Relaxed crystal structures

Rb3SmP2S8 (P21), relaxed in r2SCAN+rVV10:
{"group": "P2_1", "cell": {"a": 9.63, "b": 6.761, "c": 11.387, "beta": 89.36}, "sites": [["Rb", "2a", 0.0993, 0, 0.347], ["Rb", "2a", 0.1347, 0.4967, 0.0877], ["Rb", "2a", 0.3422, 0.5008, 0.5655], ["Sm", "2a", 0.389, 0.9798, 0.8494], ["P", "2a", 0.1304, 0.0029, 0.6856], ["P", "2a", 0.4067, 0.0193, 0.1608], ["S", "2a", 0.0559, 0.5086, 0.3916], ["S", "2a", 0.1498, 0.7537, 0.7888], ["S", "2a", 0.1588, 0.2427, 0.7936], ["S", "2a", 0.2305, 0.9991, 0.0634], ["S", "2a", 0.3038, 0.9984, 0.5805], ["S", "2a", 0.398, 0.2593, 0.2692], ["S", "2a", 0.433, 0.5742, 0.9553], ["S", "2a", 0.4302, 0.7709, 0.2592]]}

Pr3Si2S8Br (C2/c), relaxed in r2SCAN+rVV10:
{"group": "C2/c", "cell": {"a": 15.708, "b": 7.749, "c": 10.947, "beta": 97.51}, "sites": [["Pr", "4e", 0, 0.1097, 0.25], ["Pr", "8f", 0.1947, 0.3797, 0.6838], ["Si", "8f", 0.16, 0.0338, 0.0293], ["S", "8f", 0.066, 0.1562, 0.5467], ["S", "8f", 0.1456, 0.2478, 0.1432], ["S", "8f", 0.1484, 0.0954, 0.8403], ["S", "8f", 0.2161, 0.4284, 0.4154], ["Br", "4e", 0, 0.5084, 0.25]]}

K3NdAs2S8 (C2/c), relaxed in r2SCAN+rVV10:
{"group": "C2/c", "cell": {"a": 10.396, "b": 18.651, "c": 8.753, "beta": 116.24}, "sites": [["K", "4a", 0, 0, 0], ["K", "4e", 0, 0.2363, 0.25], ["K", "4e", 0, 0.4963, 0.25], ["Nd", "4e", 0, 0.7432, 0.25], ["As", "8f", 0.219, 0.379, 0.1067], ["S", "8f", 0.0108, 0.3588, 0.5119], ["S", "8f", 0.1852, 0.1749, 0.6473], ["S", "8f", 0.2008, 0.1702, 0.0612], ["S", "8f", 0.2449, 0.0083, 0.8708]]}

Ag2PdPt3S8 (P2/m), relaxed in r2SCAN+rVV10:
{"group": "P2/m", "cell": {"a": 6.249, "b": 7.132, "c": 6.774, "beta": 117.48}, "sites": [["Ag", "2m", 0.223, 0, 0.4062], ["Pd", "1b", 0, 0.5, 0], ["Pt", "1h", 0.5, 0.5, 0.5], ["Pt", "2j", 0.5, 0.2546, 0], ["S", "2m", 0.2516, 0, 0.7855], ["S", "2n", 0.2291, 0.5, 0.7915], ["S", "4o", 0.3001, 0.2782, 0.225]]}

Cu2CdSn3S8 (R-3m), relaxed in r2SCAN+rVV10:
{"group": "R-3m", "cell": {"a": 7.403, "c": 18.959}, "sites": [["Cu", "6c", 0, 0, 0.419], ["Cd", "3a", 0, 0, 0], ["Sn", "9d", 0.5, 0, 0.5], ["S", "6c", 0, 0, 0.2446], ["S", "18h", 0.1615, 0.8385, 0.0889]]}

Cu2MgSn3S8 (R-3m), no spin, relaxed in r2SCAN+rVV10:
{"group": "R-3m", "cell": {"a": 7.382, "c": 17.84}, "sites": [["Cu", "6c", 0, 0, 0.3874], ["Mg", "3a", 0, 0, 0], ["Sn", "9d", 0.5, 0, 0.5], ["S", "6c", 0, 0, 0.2514], ["S", "18h", 0.1608, 0.8392, 0.0844]]}

Tb3Si2S8I (C2/c), relaxed in r2SCAN+rVV10:
{"group": "C2/c", "cell": {"a": 15.645, "b": 7.606, "c": 10.626, "beta": 99.42}, "sites": [["Tb", "4e", 0, 0.1146, 0.25], ["Tb", "8f", 0.2009, 0.3751, 0.6799], ["Si", "8f", 0.1579, 0.0384, 0.0238], ["S", "8f", 0.0675, 0.1647, 0.5318], ["S", "8f", 0.1428, 0.2529, 0.1435], ["S", "8f", 0.1468, 0.0985, 0.8284], ["S", "8f", 0.2171, 0.4333, 0.4132], ["I", "4e", 0, 0.5218, 0.25]]}

Pr3Si2S8I (C2/c), relaxed in r2SCAN+rVV10:
{"group": "C2/c", "cell": {"a": 15.97, "b": 7.852, "c": 10.87, "beta": 98.14}, "sites": [["Pr", "4e", 0, 0.0981, 0.25], ["Pr", "8f", 0.198, 0.3787, 0.6809], ["Si", "8f", 0.1597, 0.0369, 0.0287], ["S", "8f", 0.0682, 0.154, 0.5415], ["S", "8f", 0.1449, 0.245, 0.1457], ["S", "8f", 0.1495, 0.1003, 0.8388], ["S", "8f", 0.2183, 0.4311, 0.4147], ["I", "4e", 0, 0.5157, 0.25]]}

Pr3Si2S8Cl (C2/c), relaxed in r2SCAN+rVV10:
{"group": "C2/c", "cell": {"a": 15.59, "b": 7.689, "c": 10.982, "beta": 97.45}, "sites": [["Pr", "4e", 0, 0.1204, 0.25], ["Pr", "8f", 0.1933, 0.3799, 0.6853], ["Si", "8f", 0.1599, 0.0317, 0.0288], ["S", "8f", 0.0648, 0.1582, 0.5482], ["S", "8f", 0.146, 0.2497, 0.1407], ["S", "8f", 0.1473, 0.0918, 0.84], ["S", "8f", 0.2152, 0.427, 0.4155], ["Cl", "4e", 0, 0.4992, 0.25]]}

YAg3P2S8 (C2/c), relaxed in r2SCAN+rVV10:
{"group": "C2/c", "cell": {"a": 16.751, "b": 9.207, "c": 9.413, "beta": 123.18}, "sites": [["Ag", "4e", 0, 0.0697, 0.25], ["Ag", "8f", 0.1499, 0.1169, 0.7725], ["Y", "4e", 0, 0.4657, 0.25], ["P", "8f", 0.0992, 0.257, 0.0681], ["S", "8f", 0.0426, 0.3234, 0.5782], ["S", "8f", 0.1261, 0.0507, 0.0238], ["S", "8f", 0.1378, 0.2638, 0.314], ["S", "8f", 0.1698, 0.4058, 0.0174]]}
